Relaxed structures from a DFT study of the asymmetric 101° grain boundary (-1 -2 0)/(0 2 1) in C49 ZrSi2

They can include metastable forms and reference structures, such as a clean host or a free molecule. Learned potentials proposed many of the starting structures, and made any amorphous part.

A form of the boundary (156 Si and 78 Zr atoms), relaxed in r2SCAN:
234
Lattice="7.3544 0 0.0001 0 16.5851 0.011 0.01 -2.5407 32.7018" pbc="T T T"
Zr 2.76 2.328 0.094
Zr 6.434 2.331 0.103
Si 0.919 11.328 0.507
Si 4.597 11.322 0.505
Si 0.916 7.891 0.821
Si 4.599 7.887 0.823
Si 2.759 16.193 0.841
Si 6.435 16.191 0.836
Si 2.759 12.703 1.185
Si 6.435 12.702 1.185
Zr 0.918 5.157 1.505
Zr 4.599 5.158 1.508
Zr 2.758 9.795 1.817
Zr 6.435 9.797 1.825
Si 0.923 2.18 2.079
Si 4.594 2.178 2.079
Si 2.76 7.089 2.472
Si 6.434 7.086 2.492
Si 0.916 15.363 2.496
Si 4.599 15.362 2.497
Si 2.759 3.569 2.731
Si 6.436 3.549 2.769
Zr 0.918 12.605 3.175
Zr 4.601 12.603 3.18
Zr 6.438 0.713 3.429
Zr 2.756 0.715 3.462
Si 0.929 9.698 3.881
Si 4.588 9.699 3.88
Si 0.926 6.272 4.091
Si 4.588 6.275 4.091
Si 2.758 14.57 4.084
Si 6.437 14.565 4.08
Si 2.759 11.117 4.526
Si 6.436 11.06 4.557
Zr 1.004 3.494 4.725
Zr 4.516 3.497 4.719
Zr 6.436 8.131 5.188
Zr 2.759 8.157 5.209
Si 4.654 0.847 5.524
Si 0.858 0.861 5.543
Si 6.436 5.261 5.515
Si 2.759 5.38 5.598
Si 0.919 13.755 5.755
Si 4.599 13.753 5.754
Si 2.767 1.991 6.462
Zr 0.952 11.008 6.511
Zr 4.567 11.007 6.513
Zr 2.76 15.745 6.639
Zr 6.437 15.714 6.636
Zr 6.41 2.421 6.979
Si 0.895 4.647 7.226
Si 4.618 4.656 7.227
Si 2.76 13.095 7.216
Si 6.436 13.073 7.233
Si 0.79 8.257 7.497
Si 4.728 8.255 7.497
Si 6.437 6.414 7.566
Si 2.76 6.647 7.598
Si 2.76 9.561 7.885
Si 0.87 -0.257 8.567
Si 4.654 -0.256 8.564
Si 6.438 11.593 9.006
Si 0.873 3.325 9.141
Si 4.65 3.332 9.146
Si 2.763 11.689 9.081
Zr 0.923 6.158 9.614
Zr 4.597 6.159 9.615
Zr 2.763 14.42 9.722
Zr 6.44 14.389 9.744
Zr 2.763 1.383 9.804
Zr 6.441 1.368 9.942
Zr 0.962 9.736 9.907
Zr 4.56 9.737 9.908
Si 2.759 4.196 10.543
Si 6.44 4.214 10.597
Si 0.913 12.484 10.61
Si 4.611 12.484 10.61
Si 6.439 7.791 10.746
Si 2.761 7.739 10.804
Si 0.936 -0.626 10.91
Si 4.593 -0.625 10.908
Si 0.953 1.545 11.884
Si 4.573 1.545 11.882
Si 2.761 9.818 11.909
Si 6.439 9.82 11.899
Si 0.926 5.043 12.256
Si 4.598 5.043 12.256
Si 2.763 13.281 12.268
Si 6.441 13.288 12.282
Zr 2.764 -0.557 12.939
Zr 6.441 -0.549 12.925
Zr 0.923 7.762 12.903
Zr 4.602 7.763 12.902
Zr 2.764 3.097 13.164
Zr 6.441 3.092 13.176
Zr 0.922 11.358 13.208
Zr 4.604 11.358 13.21
Si 2.763 5.838 13.862
Si 6.439 5.835 13.859
Si 0.925 14.107 13.897
Si 4.602 14.109 13.896
Si 0.93 1 14.21
Si 4.596 1 14.208
Si 2.763 9.256 14.237
Si 6.439 9.265 14.237
Si 0.926 3.182 15.169
Si 4.599 3.18 15.17
Si 2.762 11.445 15.209
Si 6.442 11.446 15.21
Si 0.921 6.635 15.518
Si 4.604 6.637 15.519
Si 2.763 14.91 15.535
Si 6.439 14.912 15.53
Zr 2.763 1.075 16.216
Zr 6.441 1.073 16.209
Zr 0.924 9.357 16.241
Zr 4.602 9.353 16.243
Zr 2.763 4.713 16.461
Zr 6.441 4.709 16.462
Zr 0.924 12.993 16.495
Zr 4.602 12.991 16.488
Si 0.926 -0.846 17.173
Si 4.601 -0.844 17.168
Si 2.761 7.429 17.184
Si 6.444 7.431 17.185
Si 0.923 2.62 17.493
Si 4.603 2.621 17.494
Si 2.766 10.886 17.534
Si 6.438 10.884 17.534
Si 0.926 4.801 18.466
Si 4.602 4.81 18.467
Si 2.769 13.066 18.495
Si 6.435 13.066 18.493
Si 2.763 -0.043 18.808
Si 6.44 -0.041 18.806
Si 0.926 8.231 18.845
Si 4.602 8.228 18.842
Zr 2.761 2.708 19.493
Zr 6.443 2.708 19.495
Zr 0.924 10.974 19.528
Zr 4.601 10.97 19.539
Zr 2.763 6.303 19.802
Zr 6.442 6.304 19.8
Zr 0.924 14.615 19.778
Zr 4.601 14.623 19.764
Si 0.924 0.778 20.422
Si 4.602 0.785 20.435
Si 2.767 9.023 20.448
Si 6.439 9.023 20.447
Si 0.926 4.246 20.804
Si 4.604 4.248 20.794
Si 2.792 12.521 20.821
Si 6.412 12.522 20.819
Si 2.772 14.691 21.796
Si 6.429 14.692 21.793
Si 4.604 6.327 21.899
Si 0.926 6.275 21.957
Si 2.754 1.582 22.093
Si 6.452 1.582 22.093
Si 0.925 9.852 22.106
Si 4.605 9.87 22.16
Zr 2.805 4.329 22.795
Zr 6.402 4.33 22.796
Zr 0.923 12.698 22.761
Zr 4.602 12.683 22.899
Zr 4.602 -0.354 22.982
Zr 0.925 -0.323 22.959
Zr 2.768 7.907 23.088
Zr 6.442 7.908 23.089
Si 4.602 2.377 23.623
Si 2.715 10.734 23.558
Si 6.492 10.741 23.563
Si 0.926 2.473 23.697
Si 2.711 14.322 24.139
Si 6.495 14.323 24.137
Si 4.605 4.505 24.819
Si 4.605 7.419 25.105
Si 0.928 7.652 25.137
Si 2.637 5.812 25.206
Si 6.575 5.809 25.207
Si 0.929 0.993 25.471
Si 4.605 0.971 25.488
Si 2.747 9.411 25.476
Si 6.47 9.419 25.478
Zr 0.955 11.645 25.724
Zr 4.605 -1.679 26.065
Zr 0.928 -1.648 26.068
Zr 2.798 3.059 26.19
Zr 6.413 3.058 26.192
Si 4.598 12.075 26.241
Si 2.766 0.313 26.949
Si 6.445 0.311 26.949
Si 4.606 8.686 27.106
Si 0.929 8.805 27.188
Si 2.711 13.219 27.179
Si 6.507 13.205 27.16
Zr 0.929 5.935 27.516
Zr 4.606 5.909 27.494
Zr 2.849 10.569 27.984
Zr 6.36 10.572 27.979
Si 0.929 3.006 28.147
Si 4.606 2.949 28.177
Si 0.928 -0.499 28.624
Si 4.607 -0.504 28.619
Si 2.777 7.791 28.612
Si 6.439 7.794 28.613
Si 2.777 4.367 28.823
Si 6.436 4.368 28.822
Zr 4.609 13.351 29.242
Zr 0.927 13.353 29.274
Zr 2.764 1.463 29.524
Zr 6.447 1.461 29.528
Si 0.929 10.517 29.934
Si 4.606 10.497 29.972
Si 2.766 -1.296 30.207
Si 6.449 -1.297 30.207
Si 0.931 6.98 30.211
Si 4.605 6.978 30.231
Si 2.771 11.888 30.624
Si 6.442 11.886 30.625
Zr 0.93 4.269 30.878
Zr 4.607 4.271 30.886
Zr 2.766 8.909 31.196
Zr 6.447 8.909 31.198
Si 0.93 1.364 31.518
Si 4.606 1.363 31.519
Si 0.93 -2.125 31.867
Si 4.606 -2.127 31.863
Si 2.766 6.179 31.88
Si 6.449 6.176 31.883
Si 2.768 2.744 32.199
Si 6.446 2.738 32.196
Zr 0.931 11.735 32.601
Zr 4.605 11.738 32.609

A form of the boundary (156 Si and 78 Zr atoms), relaxed in r2SCAN:
234
Lattice="7.3544 0 -0.0026 0 16.5851 0.0009 3.6486 -2.6937 32.6675" pbc="T T T"
Zr 0.919 10.63 0.142
Zr 4.598 10.63 0.145
Si 2.758 3.04 0.469
Si 6.433 3.044 0.468
Si 0.921 7.89 0.816
Si 4.594 7.886 0.82
Si 2.763 16.172 0.83
Si 6.434 16.174 0.831
Si 0.92 4.418 1.155
Si 4.596 4.419 1.155
Zr 2.763 13.44 1.543
Zr 6.433 13.438 1.541
Zr 0.919 1.515 1.792
Zr 4.597 1.517 1.797
Si 2.762 10.509 2.132
Si 6.438 10.523 2.152
Si 2.754 7.049 2.465
Si 6.437 7.05 2.466
Si 0.923 15.395 2.454
Si 4.593 15.399 2.455
Si 0.926 11.866 2.859
Si 4.594 11.866 2.86
Zr 2.763 4.302 3.151
Zr 6.43 4.303 3.15
Zr 0.928 8.977 3.422
Zr 4.587 8.964 3.394
Si 2.752 1.431 3.838
Si 6.441 1.436 3.842
Si 4.594 6.249 4.068
Si 0.92 6.253 4.058
Si 2.759 14.558 4.134
Si 6.465 14.575 4.092
Si 0.92 2.842 4.515
Si 4.594 2.78 4.543
Zr 6.451 11.735 4.82
Zr 2.771 11.753 4.884
Zr 0.914 -0.087 5.142
Zr 4.593 -0.122 5.135
Si 2.787 9.02 5.5
Si 6.401 8.998 5.467
Si 4.644 13.704 5.454
Si 0.891 13.752 5.509
Si 2.761 5.408 5.744
Si 6.423 5.411 5.742
Zr 2.733 2.661 6.499
Zr 6.462 2.687 6.497
Si 0.893 10.093 6.489
Si 4.638 10.246 6.533
Zr 0.914 7.357 6.634
Zr 4.588 7.374 6.651
Si 0.914 4.734 7.215
Si 4.589 4.723 7.232
Si 3.508 12.599 7.366
Si 2.875 -0.105 7.477
Si 6.325 -0.084 7.487
Si 4.611 14.757 7.543
Si 0.902 15.016 7.521
Zr 8.174 12.365 7.774
Si 0.914 1.282 7.903
Si 5.645 11.74 8.402
Si 2.737 7.837 8.598
Si 6.423 7.859 8.589
Si 4.579 3.227 9
Si 8.25 3.354 9.107
Si 2.765 11.539 9.358
Zr 2.745 14.412 9.599
Zr 6.399 14.428 9.603
Zr 8.26 9.583 9.726
Zr 4.579 6.009 9.751
Zr 8.248 6.027 9.762
Zr 4.563 9.556 9.815
Zr 2.702 1.388 9.906
Zr 6.461 1.382 9.903
Si 2.759 4.107 10.625
Si 6.395 4.108 10.627
Si 4.625 12.449 10.58
Si 8.198 12.457 10.574
Si 4.576 -0.566 10.734
Si 8.252 -0.629 10.783
Si 2.731 7.595 10.919
Si 6.414 7.598 10.917
Si 2.724 9.787 11.817
Si 6.424 9.821 11.777
Si 8.254 1.448 11.905
Si 4.579 1.455 11.896
Si 2.712 13.25 12.183
Si 6.406 13.253 12.206
Si 4.575 4.909 12.294
Si 8.255 4.901 12.286
Zr 2.739 -0.608 12.891
Zr 6.414 -0.614 12.887
Zr 4.576 7.656 12.929
Zr 8.251 7.653 12.922
Zr 4.575 11.307 13.135
Zr 8.251 11.312 13.134
Zr 2.743 2.974 13.218
Zr 6.414 2.975 13.217
Si 4.568 14.052 13.846
Si 8.262 14.053 13.845
Si 2.738 5.727 13.897
Si 6.415 5.73 13.897
Si 6.416 9.239 14.141
Si 4.578 0.883 14.231
Si 8.254 0.878 14.231
Si 2.735 9.221 14.163
Si 2.734 11.392 15.134
Si 6.415 11.397 15.134
Si 4.577 3.064 15.214
Si 8.255 3.067 15.213
Si 4.578 6.532 15.524
Si 8.251 6.528 15.524
Si 2.737 14.84 15.494
Si 6.411 14.838 15.488
Zr 2.739 0.975 16.235
Zr 6.415 0.974 16.234
Zr 4.579 9.285 16.174
Zr 8.252 9.283 16.174
Zr 4.577 12.919 16.435
Zr 8.252 12.918 16.434
Zr 2.739 4.61 16.495
Zr 6.413 4.608 16.495
Si 2.741 7.365 17.145
Si 6.414 7.361 17.145
Si 4.581 -0.945 17.181
Si 8.254 -0.947 17.175
Si 4.576 2.496 17.535
Si 8.258 2.501 17.535
Si 2.736 10.826 17.456
Si 6.414 10.829 17.455
Si 2.737 13.015 18.438
Si 6.414 13.01 18.438
Si 4.575 4.654 18.528
Si 8.257 4.672 18.505
Si 2.73 -0.16 18.824
Si 6.423 -0.159 18.823
Si 4.577 8.163 18.772
Si 8.253 8.166 18.772
Zr 2.74 2.581 19.535
Zr 6.417 2.586 19.534
Zr 4.578 10.918 19.452
Zr 8.249 10.919 19.451
Zr 2.74 6.24 19.747
Zr 6.416 6.237 19.74
Zr 4.577 14.507 19.782
Zr 8.253 14.501 19.778
Si 2.737 8.993 20.383
Si 6.416 8.984 20.375
Si 4.586 0.64 20.462
Si 8.28 0.643 20.486
Si 2.737 12.445 20.764
Si 6.413 12.438 20.773
Si 4.568 4.073 20.892
Si 8.268 4.106 20.852
Si 4.578 6.296 21.752
Si 8.26 6.298 21.75
Si 2.739 14.522 21.886
Si 6.416 14.459 21.935
Si 4.596 9.785 22.042
Si 8.232 9.786 22.044
Si 2.793 1.436 22.094
Si 6.367 1.445 22.089
Zr 4.531 12.511 22.766
Zr 8.29 12.505 22.763
Zr 2.731 4.31 22.943
Zr 6.428 4.338 22.853
Zr 2.743 7.866 22.906
Zr 6.413 7.884 22.918
Zr 4.593 -0.534 23.066
Zr 8.246 -0.519 23.07
Si 8.227 2.354 23.311
Si 2.741 10.539 23.562
Si 6.412 10.667 23.669
Si 4.568 6.034 24.08
Si 8.255 6.056 24.071
Si 5.347 2.153 24.267
Si 10.077 12.611 24.766
Zr 2.818 1.528 24.895
Si 10.089 -1.123 25.148
Si 6.381 -0.864 25.126
Si 4.666 13.977 25.182
Si 8.117 13.998 25.192
Si 7.483 1.294 25.303
Si 6.403 9.17 25.437
Si 10.078 9.159 25.454
Zr 6.404 6.519 26.018
Zr 10.077 6.536 26.035
Si 6.353 3.647 26.136
Si 10.099 3.8 26.18
Zr 4.53 11.206 26.172
Zr 8.258 11.232 26.17
Si 4.569 8.482 26.927
Si 8.23 8.485 26.925
Si 10.101 0.141 27.16
Si 6.348 0.189 27.215
Si 4.591 4.895 27.202
Si 8.205 4.874 27.169
Zr 6.399 14.015 27.534
Zr 10.078 13.98 27.527
Zr 8.22 2.141 27.785
Zr 4.54 2.158 27.849
Si 6.398 11.113 28.126
Si 10.071 11.051 28.154
Si 8.233 -0.665 28.535
Si 4.526 -0.682 28.577
Si 6.398 7.645 28.601
Si 10.072 7.64 28.611
Si 4.55 12.457 28.827
Si 8.24 12.462 28.831
Zr 10.063 4.916 29.247
Zr 6.404 4.929 29.275
Zr 4.562 9.59 29.519
Zr 8.229 9.591 29.518
Si 6.398 2.027 29.809
Si 10.066 2.028 29.81
Si 6.398 -1.505 30.214
Si 10.068 -1.502 30.215
Si 4.555 6.843 30.203
Si 8.238 6.844 30.204
Si 4.553 3.37 30.517
Si 8.229 3.384 30.537
Zr 6.395 12.376 30.872
Zr 10.073 12.378 30.877
Zr 4.559 0.455 31.128
Zr 8.228 0.453 31.125
Si 6.396 9.474 31.514
Si 10.072 9.476 31.514
Si 4.557 -2.281 31.838
Si 8.229 -2.279 31.839
Si 6.397 6.007 31.849
Si 10.07 6.003 31.853
Si 4.558 10.849 32.201
Si 8.234 10.853 32.2
Zr 6.393 3.263 32.523
Zr 10.073 3.263 32.527

A form of the boundary (152 Si and 76 Zr atoms), relaxed in r2SCAN:
228
Lattice="7.3544 0 -0.0004 0 16.5851 -0.011 0.0069 -2.6834 32.308" pbc="T T T"
Zr 2.758 2.336 0.164
Zr 6.435 2.336 0.164
Si 0.919 11.337 0.448
Si 4.596 11.337 0.448
Si 0.919 7.872 0.839
Si 4.596 7.872 0.839
Si 2.758 16.187 0.822
Si 6.435 16.187 0.822
Si 2.758 12.71 1.144
Si 6.435 12.71 1.144
Zr 0.92 5.139 1.553
Zr 4.597 5.139 1.553
Zr 2.758 9.814 1.777
Zr 6.436 9.814 1.777
Si 0.92 2.244 2.177
Si 4.597 2.244 2.177
Si 2.759 7.104 2.445
Si 6.436 7.104 2.445
Si 0.92 15.349 2.461
Si 4.597 15.349 2.461
Si 2.759 3.586 2.904
Si 6.436 3.586 2.904
Zr 0.92 12.588 3.137
Zr 4.597 12.588 3.137
Zr 2.758 0.697 3.44
Zr 6.436 0.697 3.44
Si 0.92 9.734 3.81
Si 4.597 9.734 3.81
Si 2.759 14.551 4.023
Si 6.436 14.551 4.023
Si 0.92 6.243 4.154
Si 4.597 6.243 4.154
Si 2.758 11.079 4.54
Si 6.436 11.079 4.54
Zr 0.921 3.478 4.918
Zr 4.598 3.478 4.918
Zr 2.758 8.189 5.056
Zr 6.436 8.189 5.056
Si 2.76 5.429 5.528
Si 6.437 5.429 5.529
Si 0.92 0.837 5.58
Si 4.597 0.837 5.58
Si 0.92 13.709 5.699
Si 4.597 13.709 5.699
Zr 0.92 10.954 6.527
Zr 4.597 10.954 6.527
Zr 2.76 15.696 6.581
Zr 6.437 15.696 6.581
Si 2.759 2.045 6.699
Si 6.436 2.045 6.699
Si 2.759 13.037 7.143
Si 6.437 13.036 7.143
Si 2.758 6.702 7.427
Si 6.435 6.702 7.427
Si 0.92 8.227 7.366
Si 4.596 8.227 7.366
Si 0.921 -0.454 8.478
Si 4.598 -0.455 8.478
Si 0.921 3.321 8.597
Si 4.598 3.321 8.597
Si 2.758 11.52 8.889
Si 6.436 11.52 8.889
Zr 0.919 6.068 9.407
Zr 4.597 6.068 9.407
Zr 2.759 1.323 9.579
Zr 6.436 1.322 9.579
Zr 2.758 14.322 9.64
Zr 6.436 14.323 9.64
Zr 0.921 9.673 9.77
Zr 4.598 9.673 9.77
Si 2.759 4.081 10.196
Si 6.436 4.081 10.196
Si 2.76 7.701 10.546
Si 6.437 7.701 10.546
Si 0.92 12.386 10.47
Si 4.597 12.386 10.47
Si 0.92 -0.664 10.778
Si 4.597 -0.664 10.778
Si 0.921 1.548 11.608
Si 4.598 1.548 11.608
Si 2.76 9.714 11.748
Si 6.437 9.714 11.748
Si 0.921 4.924 11.959
Si 4.598 4.924 11.959
Si 2.76 13.177 12.143
Si 6.437 13.177 12.143
Zr 0.921 7.661 12.693
Zr 4.598 7.661 12.693
Zr 2.759 -0.648 12.763
Zr 6.436 -0.648 12.763
Zr 2.76 3.006 12.939
Zr 6.437 3.006 12.939
Zr 0.921 11.247 13.062
Zr 4.598 11.247 13.062
Si 2.759 5.732 13.616
Si 6.436 5.732 13.616
Si 0.92 14.007 13.733
Si 4.598 14.007 13.733
Si 0.921 0.957 13.952
Si 4.598 0.957 13.952
Si 2.76 9.15 14.063
Si 6.437 9.15 14.063
Si 0.921 3.114 14.936
Si 4.598 3.114 14.936
Si 2.761 11.337 15.053
Si 6.438 11.337 15.053
Si 0.922 6.539 15.301
Si 4.599 6.539 15.301
Si 2.76 14.81 15.355
Si 6.437 14.81 15.354
Zr 2.76 0.995 15.975
Zr 6.438 0.995 15.975
Zr 0.923 9.257 16.061
Zr 4.6 9.257 16.061
Zr 2.76 4.624 16.245
Zr 6.437 4.624 16.245
Zr 0.922 12.885 16.331
Zr 4.599 12.885 16.331
Si 0.923 -0.93 16.952
Si 4.6 -0.93 16.952
Si 2.76 7.341 17.006
Si 6.437 7.341 17.006
Si 0.921 2.544 17.253
Si 4.599 2.544 17.253
Si 2.761 10.766 17.37
Si 6.438 10.766 17.37
Si 0.922 4.73 18.243
Si 4.6 4.73 18.243
Si 2.761 12.923 18.354
Si 6.438 12.923 18.354
Si 2.762 -0.127 18.573
Si 6.439 -0.127 18.573
Si 0.923 8.149 18.69
Si 4.601 8.149 18.69
Zr 2.761 2.633 19.244
Zr 6.438 2.633 19.244
Zr 0.922 10.874 19.367
Zr 4.599 10.874 19.367
Zr 0.923 14.529 19.543
Zr 4.6 14.529 19.543
Zr 2.761 6.219 19.613
Zr 6.438 6.219 19.613
Si 0.923 0.703 20.163
Si 4.6 0.703 20.163
Si 2.761 8.956 20.347
Si 6.438 8.956 20.347
Si 0.923 4.166 20.559
Si 4.6 4.166 20.559
Si 2.761 12.332 20.698
Si 6.439 12.332 20.698
Si 2.762 14.544 21.528
Si 6.439 14.544 21.529
Si 2.763 1.494 21.836
Si 6.44 1.494 21.836
Si 0.923 6.179 21.76
Si 4.6 6.179 21.76
Si 0.923 9.799 22.11
Si 4.601 9.799 22.11
Zr 2.761 4.208 22.536
Zr 6.439 4.208 22.536
Zr 0.924 -0.442 22.666
Zr 4.601 -0.442 22.666
Zr 0.924 12.558 22.727
Zr 4.601 12.558 22.727
Zr 2.763 7.812 22.899
Zr 6.44 7.812 22.899
Si 0.924 2.36 23.417
Si 4.601 2.36 23.418
Si 2.762 10.559 23.709
Si 6.439 10.559 23.709
Si 2.762 14.335 23.828
Si 6.439 14.335 23.828
Si 2.763 5.653 24.94
Si 6.44 5.653 24.94
Si 0.925 7.178 24.879
Si 4.602 7.178 24.879
Si 0.923 0.844 25.163
Si 4.6 0.844 25.163
Si 0.923 11.835 25.607
Si 4.601 11.835 25.607
Zr 0.923 -1.816 25.725
Zr 4.6 -1.816 25.725
Zr 2.763 2.926 25.779
Zr 6.44 2.926 25.779
Si 2.762 0.172 26.607
Si 6.439 0.172 26.607
Si 2.762 13.043 26.726
Si 6.439 13.043 26.726
Si 0.922 8.451 26.777
Si 4.6 8.451 26.778
Zr 0.924 5.692 27.25
Zr 4.601 5.692 27.25
Zr 2.762 10.403 27.389
Zr 6.439 10.403 27.389
Si 0.924 2.802 27.766
Si 4.601 2.802 27.766
Si 2.762 7.637 28.152
Si 6.439 7.637 28.152
Si 0.924 -0.671 28.283
Si 4.601 -0.671 28.283
Si 2.762 4.146 28.497
Si 6.44 4.146 28.497
Zr 0.924 13.184 28.866
Zr 4.601 13.184 28.866
Zr 2.763 1.292 29.169
Zr 6.44 1.292 29.169
Si 0.924 10.294 29.402
Si 4.601 10.294 29.402
Si 2.762 -1.469 29.845
Si 6.439 -1.469 29.845
Si 0.923 6.777 29.862
Si 4.601 6.777 29.862
Si 2.762 11.636 30.129
Si 6.44 11.636 30.129
Zr 0.924 4.066 30.53
Zr 4.601 4.066 30.53
Zr 2.762 8.742 30.754
Zr 6.44 8.742 30.753
Si 0.924 1.171 31.162
Si 4.601 1.171 31.162
Si 0.924 -2.307 31.484
Si 4.601 -2.307 31.484
Si 2.763 6.009 31.467
Si 6.44 6.009 31.467
Si 2.763 2.543 31.858
Si 6.44 2.543 31.858
Zr 0.925 11.545 32.142
Zr 4.602 11.545 32.142
